Relaxed crystal structures

NiCo2SnO6 (C2/m), relaxed in r2SCAN+U+rVV10:
{"group": "C2/m", "cell": {"a": 5.433, "b": 3.13, "c": 13.495, "beta": 91.45}, "sites": [["Ni", "2a", 0, 0, 0], ["Co", "4i", 0.3584, 0, 0.7924], ["Sn", "2c", 0, 0, 0.5], ["O", "4i", 0.3202, 0, 0.2489], ["O", "4i", 0.329, 0, 0.9251], ["O", "4i", 0.3379, 0, 0.575]]}

NiCo2SnO6 (R3), relaxed in r2SCAN+U+rVV10:
{"group": "R3", "cell": {"a": 4.978, "c": 13.559}, "sites": [["Ni", "3a", 0, 0, 0.353], ["Sn", "3a", 0, 0, 0.6382], ["Co", "3a", 0, 0, 0.1523], ["Co", "3a", 0, 0, 0.8382], ["O", "9b", 0.3117, 0.0207, 0.2416], ["O", "9b", 0.6915, 0.9863, 0.7505]]}

NiCo2SnO6 (C2/m), relaxed in r2SCAN+U+rVV10:
{"group": "C2/m", "cell": {"a": 5.058, "b": 8.402, "c": 5.206, "beta": 109.85}, "sites": [["Ni", "2a", 0, 0, 0], ["Co", "4g", 0, 0.3302, 0], ["Sn", "2d", 0, 0.5, 0.5], ["O", "4i", 0.7099, 0, 0.2195], ["O", "8j", 0.2641, 0.1666, 0.2156]]}

NiCo2SnO6 (Pna21), relaxed in r2SCAN+U+rVV10:
{"group": "Pna2_1", "cell": {"a": 5.145, "b": 8.634, "c": 9.375}, "sites": [["Co", "4a", 0.1852, 0.1641, 0.565], ["Sn", "4a", 0.651, 0.0336, 0.7914], ["Co", "4a", 0.1607, 0.1442, 0.0022], ["Ni", "4a", 0.84, 0.1611, 0.3046], ["O", "4a", 0.9877, 0.3299, 0.4336], ["O", "4a", 0.5412, 0.4861, 0.4333], ["O", "4a", 0.6825, 0.9923, 0.1878], ["O", "4a", 0.1796, 0.1588, 0.1966], ["O", "4a", 0.8576, 0.1805, 0.6678], ["O", "4a", 0.4954, 0.178, 0.9396]]}

NiCo2SnO6 (R3), relaxed in r2SCAN+U+rVV10:
{"group": "R3", "cell": {"a": 5.014, "c": 13.393}, "sites": [["Co", "3a", 0, 0, 0.153], ["Co", "3a", 0, 0, 0.3477], ["Ni", "3a", 0, 0, 0.6477], ["Sn", "3a", 0, 0, 0.8513], ["O", "9b", 0.2824, -0.0043, 0.2499], ["O", "9b", 0.678, -0.003, 0.7497]]}

NiCo2SnO6 (Pc), relaxed in r2SCAN+U+rVV10:
{"group": "Pc", "cell": {"a": 7.292, "b": 5.007, "c": 5.177, "beta": 87.5}, "sites": [["Co", "2a", 0.104, 0.7476, 0.0312], ["Co", "2a", 0.9142, 0.2502, 0.969], ["Ni", "2a", 0.3642, 0.747, 0.5438], ["Sn", "2a", 0.6122, 0.2515, 0.4663], ["O", "2a", 0.8588, 0.6013, 0.1199], ["O", "2a", 0.142, 0.3986, 0.877], ["O", "2a", 0.6758, 0.8823, 0.5934], ["O", "2a", 0.3391, 0.1138, 0.4163], ["O", "2a", 0.0091, 0.0535, 0.251], ["O", "2a", 0.4962, 0.4475, 0.7623]]}

NiCo2SnO6 (C2/m), relaxed in r2SCAN+U+rVV10:
{"group": "C2/m", "cell": {"a": 10.234, "b": 5.789, "c": 14.222, "beta": 90.4}, "sites": [["Ni", "2b", 0, 0.5, 0], ["Ni", "4e", 0.25, 0.25, 0], ["Ni", "2c", 0, 0, 0.5], ["Co", "4i", 0.013, 0, 0.1225], ["Co", "4i", 0.335, 0, 0.4543], ["Co", "8j", 0.5849, 0.2519, 0.3326], ["Sn", "4i", 0.3419, 0, 0.1838], ["Sn", "4i", 0.8308, 0, 0.3252], ["O", "4i", 0.6641, 0, 0.0595], ["O", "4i", 0.1903, 0, 0.0806], ["O", "8j", 0.9166, 0.2695, 0.0859], ["O", "4i", 0.0102, 0, 0.2615], ["O", "4i", 0.5071, 0, 0.2647], ["O", "8j", 0.241, 0.2465, 0.2563], ["O", "4i", 0.6621, 0, 0.4047], ["O", "4i", 0.1546, 0, 0.4089], ["O", "8j", 0.9331, 0.2289, 0.4127]]}

NiCo2SnO6 (P-1), relaxed in r2SCAN+U+rVV10:
{"group": "P-1", "cell": {"a": 5.916, "b": 5.847, "c": 14.282, "alpha": 78.13, "beta": 90.88, "gamma": 119.08}, "sites": [["Sn", "1a", 0, 0, 0], ["Sn", "1b", 0, 0, 0.5], ["Sn", "2i", 0.4503, 0.9042, 0.1463], ["Co", "1g", 0, 0.5, 0.5], ["Co", "1h", 0.5, 0.5, 0.5], ["Co", "2i", 0.9479, 0.4013, 0.1555], ["Co", "2i", 0.9006, 0.8209, 0.2755], ["Co", "2i", 0.5409, 0.0825, 0.372], ["Ni", "2i", 0.4459, 0.3997, 0.1533], ["Ni", "2i", 0.223, 0.4529, 0.3287], ["O", "2i", 0.274, 0.5858, 0.0857], ["O", "2i", 0.8198, 0.606, 0.0901], ["O", "2i", 0.3168, 0.1346, 0.0729], ["O", "2i", 0.8221, 0.1271, 0.0865], ["O", "2i", 0.5993, 0.1872, 0.2298], ["O", "2i", 0.0857, 0.2017, 0.2384], ["O", "2i", 0.5554, 0.6511, 0.2416], ["O", "2i", 0.0926, 0.6562, 0.2355], ["O", "2i", 0.8781, 0.7193, 0.4182], ["O", "2i", 0.3569, 0.2412, 0.422], ["O", "2i", 0.3406, 0.6885, 0.4268], ["O", "2i", 0.8884, 0.2498, 0.4183]]}

NiCo2SnO6 (P-1), relaxed in r2SCAN+U+rVV10:
{"group": "P-1", "cell": {"a": 5.763, "b": 5.795, "c": 13.905, "alpha": 90.59, "beta": 90.11, "gamma": 117.71}, "sites": [["Ni", "2i", 0.1635, 0.841, 0.5502], ["Ni", "2i", 0.4865, 0.5252, 0.1161], ["Co", "1a", 0, 0, 0], ["Co", "1c", 0, 0.5, 0], ["Co", "1d", 0.5, 0, 0], ["Co", "1h", 0.5, 0.5, 0.5], ["Co", "2i", 0.1788, 0.3415, 0.666], ["Co", "2i", 0.3245, 0.6595, 0.3332], ["Sn", "2i", 0.1752, 0.8265, 0.8177], ["Sn", "2i", 0.3202, 0.1532, 0.325], ["O", "2i", 0.0021, 0.4946, 0.7362], ["O", "2i", 0.0318, 0.0205, 0.7354], ["O", "2i", 0.1265, 0.3066, 0.0823], ["O", "2i", 0.1493, 0.8165, 0.4075], ["O", "2i", 0.1708, 0.8299, 0.065], ["O", "2i", 0.2044, 0.3678, 0.4173], ["O", "2i", 0.3038, 0.122, 0.9209], ["O", "2i", 0.3283, 0.6734, 0.9209], ["O", "2i", 0.3474, 0.6455, 0.5865], ["O", "2i", 0.3693, 0.2127, 0.5845], ["O", "2i", 0.4832, 0.9691, 0.2558], ["O", "2i", 0.4994, 0.4913, 0.741]]}

NiCo2SnO6 (Pc), relaxed in r2SCAN+U+rVV10:
{"group": "Pc", "cell": {"a": 7.398, "b": 4.984, "c": 5.334, "beta": 84.89}, "sites": [["Co", "2a", 0.096, 0.7513, 0.197], ["Co", "2a", 0.9139, 0.7477, 0.8063], ["Ni", "2a", 0.6347, 0.7511, 0.2042], ["Sn", "2a", 0.4116, 0.7509, 0.7989], ["O", "2a", 0.0051, 0.0491, 0.0026], ["O", "2a", 0.1538, 0.5918, 0.8555], ["O", "2a", 0.8737, 0.5896, 0.1492], ["O", "2a", 0.5176, 0.4437, -0.0015], ["O", "2a", 0.6735, 0.8936, 0.8452], ["O", "2a", 0.3413, 0.8906, 0.1634]]}

NiCo2SnO6 (R-3), relaxed in r2SCAN+U+rVV10:
{"group": "R-3", "cell": {"a": 4.973, "c": 27.206}, "sites": [["Ni", "6c", 0, 0, 0.0702], ["Co", "6c", 0, 0, 0.1701], ["Co", "6c", 0, 0, 0.3274], ["Sn", "6c", 0, 0, 0.4274], ["O", "18f", 0.3157, 0.022, 0.1275], ["O", "18f", 0.6935, 0.9883, 0.3727]]}

NiCo2SnO6 (Pc), relaxed in r2SCAN+U+rVV10:
{"group": "Pn", "cell": {"a": 5.016, "b": 5.205, "c": 7.198, "beta": 90.17}, "sites": [["Co", "2a", 0.753, 0.7836, 0.106], ["Co", "2a", 0.2512, 0.7132, 0.9052], ["Ni", "2a", 0.2545, 0.278, 0.1177], ["Sn", "2a", 0.7531, 0.2177, 0.8883], ["O", "2a", 0.6042, 0.8509, 0.8658], ["O", "2a", 0.4071, 0.639, 0.1458], ["O", "2a", 0.6203, 0.1356, 0.1694], ["O", "2a", 0.3804, 0.3568, 0.8427], ["O", "2a", 0.0558, 0.9808, 0.0159], ["O", "2a", 0.9523, 0.5129, 0.0028]]}

NiCo2SnO6 (R3), relaxed in r2SCAN+U+rVV10:
{"group": "R3", "cell": {"a": 9.901, "c": 13.865}, "sites": [["Ni", "3a", 0, 0, 0], ["Ni", "9b", 0.0137, 0.5056, 0.6872], ["Co", "3a", 0, 0, 0.1814], ["Co", "3a", 0, 0, 0.82], ["Co", "9b", 0.1666, 0.8316, 0.8251], ["Co", "9b", 0.1688, 0.3426, 0.5052], ["Sn", "3a", 0, 0, 0.4812], ["Sn", "9b", 0.1735, 0.8226, 0.3086], ["O", "9b", 0.0077, 0.8446, 0.901], ["O", "9b", 0.0079, 0.3212, 0.9135], ["O", "9b", 0.0201, 0.1932, 0.4153], ["O", "9b", 0.02, 0.6764, 0.4189], ["O", "9b", 0.0239, 0.8527, 0.5738], ["O", "9b", 0.1549, 0.0075, 0.0961], ["O", "9b", 0.166, 0.4933, 0.4224], ["O", "9b", 0.1685, 0.6859, 0.9169]]}
